Relaxed point defects in C2B7N7 (Cm)

Each is one defect in a periodic cell, named by the atoms that it adds and removes. Nearby atoms may have rearranged, and its site needn't be the most stable one. Unless it was free, the lattice is the bulk crystal's, which may come from another functional.

One interstitial B atom (B64C18N63, charge -1), loosely relaxed in r2SCAN+rVV10:
145
Lattice="3.8211 0 7.834 -8.8023 0 4.1344 1.9105 -14.9845 3.917" pbc="T T T"
C -0.549 -0.002 1.346
N -0.598 -2.46 1.382
C -0.848 -1.21 2.01
B -0.882 -3.71 2.053
C -1.405 -1.209 3.304
N -1.444 -6.234 3.376
N -1.442 -3.744 3.38
N -4.933 -1.249 3.485
B -1.712 -9.993 4.036
B 1.949 -9.982 4.002
B -1.713 -7.486 4.04
B 1.871 -7.493 3.968
B -1.714 -4.986 4.043
B 1.854 -4.995 3.962
B -1.711 -2.491 4.031
B 1.843 -2.494 3.96
B 1.855 -0.005 3.981
B -5.266 -4.994 4.115
B -5.235 -2.493 4.133
N 1.412 -12.523 5.334
N 1.355 -10.009 5.314
N 1.306 -7.504 5.294
N 1.29 -5.005 5.288
N 1.253 -2.51 5.273
N 1.264 -0.02 5.269
N -2.295 -12.479 5.376
N -2.259 -9.979 5.376
N -5.819 -7.503 5.444
N -2.261 -7.476 5.374
N -5.824 -5.002 5.444
N -2.266 -4.968 5.374
N -2.273 -2.452 5.368
N -5.794 -2.503 5.46
B 1.008 -3.747 5.95
B 0.996 -1.241 5.939
C 1.118 -13.778 5.951
B 1.084 -11.267 5.986
B -2.525 -11.235 6.046
B 1.043 -8.757 5.963
B -2.526 -8.732 6.041
B 1.023 -6.251 5.955
B -2.534 -6.225 6.04
B -2.539 -3.713 6.046
C -2.531 -1.209 5.984
B -2.516 -13.736 6.055
B -6.066 -8.753 6.122
B -6.102 -6.25 6.107
B -6.094 -3.746 6.112
B -6.062 -1.247 6.132
C 0.553 -13.77 7.236
N 0.497 -11.237 7.298
N 0.468 -8.746 7.285
N 0.466 -6.248 7.286
N 0.471 -3.748 7.289
C -3.056 -1.209 7.287
N 0.478 -1.245 7.295
N -3.012 -13.732 7.41
N -3.049 -11.231 7.391
N -6.626 -8.74 7.449
N -3.076 -8.731 7.375
N -6.666 -6.248 7.433
N -3.086 -6.235 7.371
N -6.668 -3.752 7.433
N -3.078 -3.745 7.378
N -6.657 -1.255 7.437
C -6.352 -13.727 7.454
N -6.478 -11.215 7.509
C 0.24 -14.981 7.874
B 3.776 -12.482 7.906
B 3.749 -9.985 7.877
B 0.194 -7.497 7.949
B 3.764 -7.484 7.884
B 3.783 -4.991 7.895
B 3.804 -2.499 7.877
B 0.245 -12.489 7.961
B -3.331 -9.984 8.049
B 0.207 -9.995 7.953
B -3.355 -7.485 8.038
B -3.352 -4.99 8.041
B 0.201 -4.993 7.953
B -3.332 -2.492 8.033
B 0.214 -2.483 7.958
B -3.287 -14.982 8.076
B -3.294 -12.487 8.07
B -6.707 -12.46 8.182
C -0.335 -14.981 9.203
N 3.207 -12.463 9.205
N 3.166 -9.971 9.193
N 3.198 -7.474 9.21
N 3.214 -4.97 9.218
N -0.347 -12.527 9.284
N -0.353 -10.01 9.281
N -0.359 -7.502 9.28
N -0.347 -5 9.288
N -0.328 -2.498 9.298
N -0.362 0 9.301
N -3.848 -14.983 9.4
N -3.84 -12.48 9.402
N -3.888 -9.977 9.377
N -3.913 -7.478 9.367
N -3.902 -4.976 9.37
N -3.857 -2.467 9.382
C -0.603 -13.768 9.895
B 2.913 -11.243 9.857
B -0.624 -8.756 9.947
B 2.914 -8.73 9.869
B -0.624 -6.249 9.949
B 2.933 -6.223 9.879
B 3.276 -13.737 10.046
B -0.613 -11.264 9.957
B -4.157 -11.234 10.047
B -4.185 -8.731 10.033
B -4.187 -6.227 10.032
B -4.161 -3.722 10.047
B -0.606 -3.742 9.957
C -4.126 -1.235 10.016
B -0.589 -1.244 9.976
B -4.115 -13.736 10.077
B 4.744 -14.01 10.818
C -1.122 -13.765 11.205
N 2.272 -13.728 11.2
N 2.372 -11.233 11.206
N 2.374 -8.732 11.207
N -4.76 -11.227 11.35
N -1.14 -11.23 11.292
N -1.17 -8.744 11.282
N -1.178 -6.248 11.281
N -1.16 -3.749 11.29
C -4.694 -1.244 11.263
N -4.688 -13.733 11.39
N -4.762 -8.729 11.353
N -4.75 -6.236 11.359
N -4.721 -3.754 11.37
C 5.599 -14.976 11.677
C -1.391 -14.976 11.867
B 2.062 -14.968 11.865
B -1.368 -12.484 11.948
B 2.051 -12.498 11.858
B -1.445 -7.496 11.946
B -1.412 -9.99 11.959
C -1.893 -14.969 13.221
N -1.834 -12.52 13.324
N -1.936 -10.008 13.303
C -2.048 -13.761 13.924
B -2.138 -11.256 14.004

One interstitial B atom (B64C18N63, charge -3), loosely relaxed in r2SCAN+rVV10:
145
Lattice="3.8211 0 7.834 -8.8023 0 4.1344 1.9105 -14.9845 3.917" pbc="T T T"
N -0.579 -2.465 1.386
C -0.901 -1.186 2.037
B -0.859 -3.709 2.058
B -3.93 -1.254 2.321
B -2.307 -1.164 2.91
N -1.443 -6.24 3.361
N -1.388 -3.766 3.388
N -4.918 -1.244 3.489
C -0.851 -1.247 3.546
B 1.9 -12.47 3.941
B 1.865 -9.976 3.939
B 1.854 -7.48 3.937
C -1.652 -0.029 3.927
B -1.72 -9.984 4.018
B -1.725 -7.48 4.02
B -1.694 -4.974 4.036
B 1.876 -4.98 3.954
B -1.635 -2.453 4.034
B 1.942 -2.481 3.995
B -5.269 -4.973 4.089
B -5.231 -2.465 4.113
B -5.195 -0.012 4.131
C 1.411 -14.943 5.227
N -2.267 -12.471 5.349
N 1.364 -12.484 5.281
N -2.282 -9.975 5.347
N 1.315 -9.987 5.269
N 1.299 -7.49 5.268
N 1.332 -4.995 5.287
N 1.445 -2.499 5.344
C -2.205 -0.005 5.295
N -5.85 -7.49 5.409
N -2.284 -7.476 5.351
N -5.838 -4.99 5.421
N -2.257 -4.972 5.374
N -5.816 -2.492 5.443
N -2.227 -2.457 5.406
C 1.128 -13.729 5.916
B 1.029 -8.743 5.933
B 1.03 -6.237 5.939
B -2.475 -13.749 6.032
B -2.54 -11.239 6.015
B 1.058 -11.248 5.95
B -2.557 -8.728 6.012
B -2.548 -6.214 6.021
B -2.522 -3.697 6.048
B 1.084 -3.734 5.967
C -2.495 -1.213 6.005
B 1.157 -1.241 6.012
B -6.12 -8.743 6.072
B -6.117 -6.233 6.077
B -6.098 -3.728 6.096
B -6.037 -1.237 6.129
C 0.592 -13.744 7.204
N 0.503 -11.22 7.277
N -3.115 -8.729 7.344
N 0.469 -8.735 7.262
N 0.46 -6.245 7.262
N 0.484 -3.749 7.272
C -3.048 -1.206 7.296
N 0.586 -1.243 7.325
N -2.996 -13.729 7.389
N -6.655 -11.209 7.411
N -3.083 -11.229 7.353
N -6.675 -8.726 7.403
N -6.671 -6.235 7.41
N -3.113 -6.231 7.354
N -6.638 -3.739 7.435
N -3.093 -3.74 7.376
N -6.543 -1.244 7.478
B 0.251 -12.499 7.92
B 3.83 -12.491 7.894
B 0.206 -9.989 7.932
B 3.777 -9.988 7.868
B 0.183 -7.489 7.925
B 3.763 -7.482 7.867
B 0.181 -4.985 7.926
B 3.777 -4.98 7.884
B 3.797 -2.478 7.899
B -3.31 -12.499 8.032
B -3.37 -9.988 8.011
B -3.387 -7.478 8.01
B -3.374 -4.977 8.027
B -3.344 -2.48 8.035
B 0.248 -2.489 7.976
C -6.874 -14.961 8.052
N 3.282 -12.474 9.225
N 3.219 -9.977 9.197
N 3.205 -7.479 9.195
N -0.398 -5.001 9.245
N 3.225 -4.976 9.21
N 3.351 -14.977 9.259
N -0.338 -12.519 9.267
N -3.922 -9.978 9.345
N -0.359 -10.004 9.26
N -3.943 -7.474 9.342
N -0.381 -7.499 9.251
N -0.288 -2.513 9.287
N -3.855 -14.977 9.381
N -3.865 -12.479 9.368
N -3.932 -4.965 9.358
N -3.914 -2.45 9.368
C -0.595 -13.784 9.888
B 3.031 -13.735 9.905
B -0.627 -11.277 9.928
B 2.965 -11.237 9.871
B -0.644 -8.754 9.917
B 2.932 -8.731 9.858
B -0.658 -6.239 9.913
B 2.937 -6.222 9.868
B -0.607 -3.724 9.928
B -4.117 -13.739 10.047
B -4.17 -11.241 10.017
B -4.207 -8.731 10.005
B -4.209 -6.218 10.013
B -4.194 -3.702 10.04
C -4.168 -1.202 9.997
C -1.152 -13.767 11.189
N 2.438 -13.721 11.21
N 2.392 -11.224 11.193
N -1.204 -8.738 11.248
N 2.371 -8.73 11.186
N -4.731 -11.231 11.347
N -1.19 -11.23 11.257
N -4.764 -8.731 11.336
N -4.763 -6.234 11.343
N -1.203 -6.24 11.251
N -1.144 -3.741 11.279
C -4.696 -1.201 11.286
N -4.652 -13.729 11.386
N -4.739 -3.741 11.366
C -1.422 -14.975 11.868
B 2.183 -14.974 11.91
B -1.451 -12.493 11.912
B 2.129 -12.487 11.864
B -1.468 -9.991 11.912
B -1.474 -7.485 11.91
B -4.91 -14.981 12.063
C -1.972 -14.973 13.194
N 1.64 -14.965 13.215
N -2.024 -9.996 13.243
N -2.009 -12.514 13.256
C -2.257 -13.761 13.891
B -2.289 -11.256 13.92
C -2.779 -13.745 15.191

One interstitial B atom (B64C18N63, charge +2, atomic moments summing to 0.6 μB), loosely relaxed in r2SCAN+rVV10:
145
Lattice="3.8211 0 7.834 -8.8023 0 4.1344 1.9105 -14.9845 3.917" pbc="T T T"
N -0.639 -2.454 1.348
C -0.924 -1.219 1.933
B -0.874 -3.721 2.044
C -1.48 -1.212 3.231
N -1.367 -6.225 3.396
N -1.417 -3.736 3.376
N -5.066 -1.249 3.396
B 1.843 -12.478 3.933
B -1.642 -9.973 4.049
B 1.897 -9.987 3.973
B 1.924 -7.499 3.982
B 1.921 -5.003 3.974
B -1.708 -2.487 3.99
B 1.912 -2.502 3.961
B -1.632 -7.478 4.061
B -5.227 -5.007 4.12
B -1.65 -4.986 4.056
B -5.279 -2.509 4.096
C 1.257 -14.983 5.165
N -2.285 -12.479 5.336
N 1.272 -12.527 5.263
N 1.341 -10.016 5.301
N 1.371 -7.509 5.313
N 1.37 -5.005 5.307
N 1.373 -2.503 5.299
N 1.367 0.001 5.296
N -2.199 -9.975 5.379
N -2.186 -7.468 5.391
N -5.779 -5.003 5.448
N -2.191 -4.953 5.396
N -5.802 -2.5 5.432
N -2.224 -2.427 5.371
N -5.77 -7.507 5.457
C 0.987 -13.761 5.85
C -2.469 -1.211 5.937
B -2.671 -13.683 5.982
B 1.037 -11.259 5.959
B -2.507 -11.216 6.03
B 1.091 -8.758 5.976
B 1.101 -6.257 5.977
B 1.101 -3.755 5.965
B 1.12 -1.252 5.956
B -6.051 -8.754 6.122
B -2.466 -8.721 6.051
B -6.049 -6.255 6.12
B -2.462 -6.221 6.06
B -6.065 -3.755 6.107
B -2.464 -3.72 6.073
B -6.094 -1.25 6.092
C 0.431 -13.769 7.148
N -3.154 -13.732 7.312
N 0.494 -11.245 7.291
N 0.544 -8.755 7.312
N 0.548 -6.255 7.309
N 0.533 -3.753 7.296
N 0.547 -1.255 7.293
N -6.656 -11.237 7.432
N -3.063 -11.23 7.356
N -6.61 -8.749 7.448
N -3.026 -8.726 7.378
N -6.604 -6.252 7.448
N -3.024 -6.226 7.385
N -6.617 -3.752 7.436
N -2.997 -3.731 7.404
N -6.627 -1.25 7.428
C -2.833 -1.187 7.367
C 0.154 -14.983 7.784
B 3.813 -14.983 7.873
B 0.204 -12.493 7.906
B 3.824 -12.479 7.877
B 3.834 -9.978 7.89
B 3.836 -7.482 7.899
B 3.808 -4.993 7.891
B 0.242 -2.512 7.944
B 3.753 -2.502 7.851
B -3.426 -14.982 7.991
B -3.368 -12.472 8.012
B -3.316 -9.974 8.035
B 0.261 -9.995 7.972
B -3.301 -7.479 8.047
B 0.279 -7.504 7.978
B 0.267 -5.008 7.967
B -3.301 -4.991 8.056
B -3.239 -2.501 8.073
C -0.363 -14.983 9.141
N 3.285 -12.478 9.216
N 3.283 -9.976 9.223
N 3.283 -7.472 9.23
N 3.251 -4.964 9.22
N -3.922 -14.983 9.334
N -0.313 -12.554 9.287
N -3.89 -12.481 9.349
N -0.279 -10.028 9.312
N -0.275 -7.513 9.309
N -0.29 -5.006 9.297
N -0.376 -2.502 9.254
N -3.867 -9.977 9.364
N -3.859 -7.474 9.374
N -3.868 -4.965 9.375
N -3.908 -2.449 9.353
C -0.558 -13.769 9.854
B 3.031 -13.729 9.872
B 3.013 -11.225 9.88
B 3.013 -8.724 9.893
B 3.002 -6.223 9.895
B -0.597 -3.765 9.949
B -0.762 -1.297 9.9
B -4.182 -13.73 10.009
B -0.552 -11.261 9.988
B -4.153 -11.226 10.022
B -0.551 -8.761 9.976
B -4.137 -8.726 10.036
B -0.556 -6.261 9.97
B -4.14 -6.227 10.04
B -4.179 -3.726 10.035
C -4.251 -1.227 9.951
N 2.458 -13.727 11.209
N 2.444 -11.229 11.211
N 2.46 -8.726 11.225
C -4.787 -1.216 11.243
C -0.923 -13.795 11.284
N -4.715 -13.732 11.344
N -1.085 -11.249 11.319
N -1.113 -8.755 11.3
N -1.115 -6.254 11.296
N -1.152 -3.752 11.274
N -4.705 -11.229 11.352
N -4.692 -8.729 11.365
N -4.7 -6.232 11.367
N -4.746 -3.744 11.351
C 5.641 -14.983 11.664
B 2.125 -14.983 11.781
C -1.573 -14.983 11.858
B 2.154 -12.469 11.86
B 0.033 -14.983 11.972
B -1.328 -12.479 11.988
B -1.389 -9.99 11.972
B -1.391 -7.502 11.965
N 1.166 -14.983 12.998
C -2.135 -14.982 13.172
N -1.996 -12.533 13.269
N -1.957 -10.016 13.291
C -2.34 -13.753 13.868
B -2.268 -11.255 13.95
C -2.876 -13.765 15.16

One interstitial B atom (B64C18N63, charge -2, atomic moments summing to 0.6 μB), loosely relaxed in r2SCAN+rVV10:
145
Lattice="3.8211 0 7.834 -8.8023 0 4.1344 1.9105 -14.9845 3.917" pbc="T T T"
N -0.567 -2.471 1.376
C -0.909 -1.196 2.011
B -0.841 -3.711 2.057
B -3.96 -1.242 2.312
B -2.306 -1.175 2.823
N -1.445 -6.23 3.364
N -1.365 -3.75 3.398
N -4.924 -1.242 3.493
C -0.882 -1.232 3.517
B 1.902 -12.475 3.936
B 1.862 -9.981 3.944
B 1.853 -7.487 3.942
B -1.729 -9.979 4.017
B -1.729 -7.475 4.022
B -1.687 -4.971 4.041
B 1.88 -4.986 3.959
B 1.951 -2.484 3.999
C -1.572 -0.01 3.976
B -5.27 -4.977 4.094
B -5.235 -2.468 4.116
B -1.576 -2.466 4.074
B -5.209 -0.009 4.131
C 1.415 -14.941 5.211
N -2.282 -12.468 5.346
N 1.358 -12.504 5.278
N -2.289 -9.971 5.346
N 1.306 -9.999 5.275
N 1.295 -7.495 5.271
N 1.331 -4.997 5.291
N 1.439 -2.497 5.343
C -2.177 -0.001 5.313
N -5.85 -7.494 5.414
N -2.285 -7.47 5.353
N -5.836 -4.992 5.426
N -2.248 -4.964 5.376
N -5.817 -2.493 5.446
N -2.196 -2.449 5.409
C 1.126 -13.75 5.892
B 1.045 -11.258 5.948
B 1.022 -8.748 5.936
B 1.028 -6.241 5.942
B -2.497 -13.742 6.029
B -2.552 -11.232 6.013
B -2.56 -8.724 6.013
B -2.544 -6.212 6.024
B 1.086 -3.737 5.971
C -2.465 -1.212 6.012
B 1.162 -1.24 6.016
B -6.12 -8.746 6.078
B -6.117 -6.237 6.083
B -6.095 -3.733 6.101
B -2.509 -3.701 6.055
B -6.043 -1.238 6.129
C 0.564 -13.76 7.201
N 0.475 -11.23 7.267
N -3.115 -8.726 7.345
N 0.461 -8.743 7.264
N 0.458 -6.247 7.265
N 0.486 -3.748 7.276
C -3.031 -1.204 7.298
N 0.591 -1.242 7.33
N -3.012 -13.727 7.387
N -6.657 -11.216 7.414
N -3.092 -11.227 7.352
N -6.676 -8.734 7.409
N -6.671 -6.24 7.416
N -3.106 -6.229 7.355
N -6.631 -3.742 7.442
N -3.079 -3.739 7.376
N -6.547 -1.243 7.48
B 0.219 -12.501 7.913
B 3.825 -12.486 7.895
B 0.191 -9.995 7.93
B 3.773 -9.983 7.87
B 0.181 -7.493 7.926
B 3.76 -7.48 7.87
B 0.183 -4.988 7.931
B 3.784 -4.982 7.884
B 3.81 -2.483 7.89
C -6.858 -14.964 8.029
B -3.323 -12.493 8.031
B -3.374 -9.984 8.012
B -3.384 -7.477 8.012
B -3.366 -4.979 8.03
B -3.331 -2.482 8.034
B 0.253 -2.49 7.98
N 3.272 -12.473 9.224
N 3.211 -9.974 9.198
N 3.201 -7.475 9.198
N 3.233 -4.974 9.213
N 3.347 -14.976 9.261
N -0.344 -12.524 9.263
N -3.924 -9.976 9.346
N -0.368 -10.007 9.259
N -3.94 -7.473 9.344
N -0.383 -7.5 9.252
N -0.393 -5.002 9.251
N -0.286 -2.512 9.291
N -3.868 -14.976 9.38
N -3.876 -12.477 9.368
N -3.923 -4.966 9.358
N -3.902 -2.449 9.363
C -0.589 -13.773 9.89
B 3.024 -13.732 9.904
B -0.633 -11.27 9.93
B 2.956 -11.232 9.87
B -0.647 -8.752 9.919
B 2.925 -8.727 9.86
B -0.657 -6.242 9.918
B 2.937 -6.221 9.871
B -0.607 -3.727 9.933
B -4.13 -13.736 10.044
B -4.175 -11.235 10.018
B -4.208 -8.728 10.008
B -4.205 -6.219 10.015
B -4.182 -3.705 10.037
C -4.153 -1.204 9.986
C -1.149 -13.765 11.187
N 2.427 -13.719 11.208
N 2.381 -11.222 11.191
N -1.203 -8.738 11.25
N 2.363 -8.725 11.188
N -4.735 -11.227 11.349
N -1.189 -11.227 11.256
N -4.767 -8.728 11.337
N -4.762 -6.233 11.343
N -1.202 -6.241 11.255
N -1.143 -3.742 11.283
C -4.683 -1.203 11.277
N -4.664 -13.726 11.384
N -4.727 -3.743 11.363
C -1.409 -14.974 11.861
B 2.174 -14.972 11.906
B -1.451 -12.486 11.908
B 2.115 -12.483 11.861
B -1.468 -9.987 11.918
B -1.475 -7.487 11.916
B -4.913 -14.979 12.064
C -1.964 -14.971 13.193
N 1.62 -14.959 13.209
N -2.023 -10 13.248
N -2.006 -12.514 13.25
C -2.249 -13.757 13.878
B -2.288 -11.256 13.923
C -2.773 -13.749 15.183

One interstitial C atom (B63C19N63, charge +2), loosely relaxed in r2SCAN+rVV10:
145
Lattice="3.8211 0 7.834 -8.8023 0 4.1344 1.9105 -14.9845 3.917" pbc="T T T"
N -0.67 -2.447 1.344
C -0.949 -1.211 1.93
B -0.907 -3.714 2.036
C -1.5 -1.205 3.227
N -1.391 -6.217 3.39
N -1.454 -3.73 3.366
N -5.099 -1.241 3.389
B 1.843 -12.47 3.948
B 1.904 -9.983 3.978
B 1.918 -7.493 3.982
B 1.905 -4.998 3.971
B -1.738 -2.482 3.978
B 1.909 -2.496 3.966
B -1.638 -9.964 4.056
B -1.644 -7.469 4.061
B -5.244 -5.003 4.118
B -1.678 -4.978 4.051
B -5.302 -2.502 4.094
C 1.235 -14.974 5.169
N -2.296 -12.472 5.338
N 1.269 -12.518 5.274
N 1.346 -10.008 5.306
N 1.362 -7.502 5.313
N 1.351 -4.997 5.303
N 1.368 -2.495 5.305
N -2.193 -9.966 5.386
N -2.195 -7.458 5.393
N -5.794 -4.998 5.446
N -2.208 -4.941 5.396
N -5.815 -2.494 5.434
N -2.237 -2.418 5.365
N -5.772 -7.504 5.459
C 0.977 -13.753 5.855
C -2.433 -1.202 5.936
B -2.71 -13.67 5.975
B -2.504 -11.206 6.039
B 1.04 -11.249 5.966
B 1.089 -8.751 5.979
B 1.085 -6.25 5.973
B 1.088 -3.748 5.964
B 1.127 -1.243 5.968
B -6.043 -8.751 6.129
B -2.466 -8.71 6.057
B -6.059 -6.251 6.118
B -2.473 -6.21 6.062
B -6.079 -3.75 6.106
B -2.46 -3.709 6.081
B -6.095 -1.243 6.099
C 0.428 -13.759 7.153
N -3.175 -13.724 7.308
N 0.495 -11.236 7.297
N 0.541 -8.748 7.315
N 0.53 -6.248 7.306
N 0.515 -3.744 7.295
N 0.549 -1.245 7.304
N -6.646 -11.233 7.44
N -3.055 -11.221 7.365
N -3.024 -8.714 7.384
N -6.616 -6.246 7.446
N -3.032 -6.21 7.386
N -6.631 -3.745 7.435
N -2.965 -3.707 7.423
N -6.617 -1.243 7.438
C -2.691 -1.154 7.4
N -6.607 -8.743 7.453
C 0.154 -14.975 7.782
B 3.833 -14.975 7.888
B 0.202 -12.483 7.907
B 3.849 -12.471 7.893
B 3.845 -9.969 7.898
B 3.827 -7.472 7.899
B 3.786 -4.983 7.885
B 0.231 -2.502 7.944
B 3.729 -2.494 7.853
B -3.448 -14.974 7.99
B -3.366 -12.463 8.019
B -3.308 -9.962 8.044
B 0.263 -9.987 7.978
B 0.269 -7.497 7.979
B 0.249 -5.002 7.964
B -3.306 -7.465 8.051
B -3.297 -4.972 8.063
B -3.15 -2.478 8.121
C -0.329 -14.975 9.146
N 3.293 -14.976 9.226
N 3.307 -12.47 9.231
N 3.293 -9.968 9.232
N 3.269 -7.463 9.229
N 3.223 -4.956 9.212
N -0.406 -2.493 9.249
N -3.921 -14.976 9.339
N -0.304 -12.549 9.292
N -0.27 -10.024 9.322
N -0.282 -7.507 9.311
N -0.308 -4.999 9.295
N -3.873 -12.473 9.361
N -3.854 -9.968 9.374
N -3.862 -7.462 9.377
N -3.868 -4.95 9.379
N -3.879 -2.43 9.367
C -0.509 -13.764 9.858
B 3.051 -13.723 9.887
B 3.029 -11.217 9.892
B 3.011 -8.715 9.896
B 2.979 -6.214 9.888
B -0.619 -3.759 9.946
B -0.808 -1.295 9.892
B -4.168 -13.723 10.021
B -0.525 -11.256 10.006
B -4.135 -11.217 10.035
B -0.547 -8.755 9.984
B -4.133 -8.715 10.042
B -0.568 -6.255 9.969
B -4.147 -6.214 10.041
B -4.18 -3.709 10.037
C -4.268 -1.212 9.967
N 2.472 -13.721 11.223
N 2.455 -11.222 11.222
N 2.456 -8.718 11.228
C -0.777 -13.81 11.319
N -1.034 -11.259 11.347
N -1.107 -8.755 11.308
N -1.127 -6.25 11.295
N -4.766 -3.733 11.347
N -1.175 -3.744 11.271
C -4.813 -1.207 11.256
N -4.689 -13.724 11.36
N -4.683 -11.221 11.365
N -4.689 -8.719 11.37
N -4.713 -6.222 11.364
C 5.617 -14.974 11.671
B 2.125 -14.974 11.787
B 2.162 -12.464 11.867
C -1.473 -14.973 11.961
C -0.007 -14.976 11.969
B -1.23 -12.487 12.042
B -1.365 -9.993 11.985
B -1.394 -7.499 11.967
N 1.1 -14.975 12.966
C -2.175 -14.974 13.216
N -1.953 -12.535 13.292
N -1.934 -10.014 13.302
C -2.346 -13.754 13.889
B -2.244 -11.254 13.962
C -2.889 -13.756 15.179

One interstitial C atom (B63C19N63, charge -2), loosely relaxed in r2SCAN+rVV10:
145
Lattice="3.8211 0 7.834 -8.8023 0 4.1344 1.9105 -14.9845 3.917" pbc="T T T"
C -0.595 -0.036 1.284
N -0.598 -2.486 1.353
B -0.877 -3.728 2.037
C -0.865 -1.246 1.97
C -1.403 -1.232 3.256
N -1.436 -6.24 3.356
N -1.428 -3.753 3.361
N -4.882 -1.254 3.489
B 1.835 -12.504 3.968
B -1.714 -9.994 4.021
B 1.844 -10.001 3.964
B -1.719 -7.488 4.018
B 1.856 -7.503 3.961
B -1.706 -4.987 4.025
B 1.868 -5 3.962
B -1.698 -2.473 3.995
B 1.892 -2.496 3.973
B 1.94 -0.002 3.997
B -5.266 -4.997 4.108
B -5.217 -2.488 4.127
N 1.248 -12.522 5.284
N -2.274 -9.982 5.348
N 1.276 -10.009 5.285
N -2.277 -7.481 5.348
N 1.295 -7.507 5.288
N 1.309 -5.008 5.291
N -2.268 -2.458 5.349
N 1.346 -2.509 5.305
N 1.401 -0.005 5.33
N -2.095 -12.471 5.417
N -5.834 -7.511 5.439
N -5.822 -5.007 5.441
N -2.264 -4.971 5.356
N -5.791 -2.505 5.453
N -5.781 -0.004 5.46
C 0.96 -13.784 5.964
B -2.458 -11.253 6.042
B 0.987 -11.268 5.956
B 1.009 -8.762 5.954
B -2.547 -8.74 6.012
B 1.025 -6.256 5.955
B -2.54 -6.225 6.014
B -2.539 -3.704 6.024
B 1.045 -3.749 5.959
C -2.527 -1.199 5.955
B 1.096 -1.249 5.983
B -6.11 -8.766 6.106
B -6.103 -6.256 6.102
B -6.086 -3.747 6.107
B -6.057 -1.245 6.123
B -1.982 -13.733 6.254
C -0.353 -13.807 6.854
N 0.447 -11.234 7.279
N 0.453 -8.752 7.282
N -3.094 -8.74 7.348
N 0.467 -6.256 7.284
N -3.094 -6.241 7.347
N 0.48 -3.758 7.285
N 0.528 -1.26 7.302
C -3.062 -1.211 7.272
N -2.913 -13.738 7.445
N -6.68 -11.244 7.445
N -3.017 -11.239 7.381
N -6.674 -8.751 7.432
N -6.663 -6.255 7.432
N -6.651 -3.756 7.435
N -3.091 -3.748 7.356
C 1.097 -13.746 7.479
N -6.608 -1.255 7.455
C 0.195 -14.92 7.794
C 3.785 -0.012 7.815
B 0.23 -12.543 7.926
B 3.826 -12.497 7.901
B 0.181 -10.015 7.945
B 3.771 -9.997 7.868
B 0.189 -7.507 7.948
B 3.77 -7.496 7.865
B 0.197 -5.001 7.948
B 3.779 -5 7.87
B 3.781 -2.503 7.853
C -3.335 -0.008 7.948
B -3.274 -12.51 8.05
B -3.343 -10.003 8.019
B -3.367 -7.494 8.009
B -3.362 -4.991 8.013
B -3.357 -2.488 8.005
B 0.224 -2.497 7.959
B 0.315 -0.007 8.011
B -3.251 -14.975 8.067
C -0.359 -14.969 9.194
N 3.322 -12.484 9.248
N 3.222 -9.985 9.2
N 3.212 -7.488 9.194
N 3.222 -4.986 9.198
N -0.376 -12.535 9.29
N -3.924 -9.989 9.343
N -0.362 -10.019 9.287
N -3.923 -7.486 9.341
N -0.362 -7.512 9.282
N -3.917 -4.98 9.344
N -0.36 -5.01 9.277
N -3.918 -2.463 9.348
N -0.336 -2.51 9.284
C -3.891 -0.004 9.284
N -0.181 -0.016 9.342
N -3.903 -12.489 9.358
C -0.629 -13.769 9.904
B 3.052 -13.74 9.923
B 2.979 -11.245 9.881
B -0.631 -8.772 9.947
B 2.935 -8.741 9.86
B -0.632 -6.258 9.944
B 2.942 -6.235 9.861
B -0.616 -3.748 9.946
B -4.146 -13.743 10.038
B -0.637 -11.287 9.954
B -4.195 -11.249 10.01
B -4.201 -8.743 10.003
B -4.193 -6.235 10.007
B -4.194 -3.724 10.019
C -4.177 -1.218 9.971
B -0.512 -1.239 9.98
C -1.155 -13.779 11.21
N 2.404 -11.234 11.199
N 2.373 -8.735 11.186
N 2.514 -13.738 11.253
N -4.75 -11.241 11.343
N -1.185 -11.248 11.291
N -1.186 -8.755 11.282
N -4.763 -8.742 11.333
N -1.185 -6.255 11.277
N -4.75 -6.248 11.337
N -4.748 -3.762 11.341
N -1.161 -3.753 11.283
C -4.725 -1.226 11.266
N -4.674 -13.738 11.38
B -1.444 -12.501 11.949
B 2.206 -12.491 11.913
B -1.455 -10.007 11.95
B -1.457 -7.506 11.942
N -2.008 -12.533 13.286
N -2.014 -10.02 13.281
C -2.27 -13.775 13.909
B -2.291 -11.278 13.96
C -2.822 -13.778 15.195
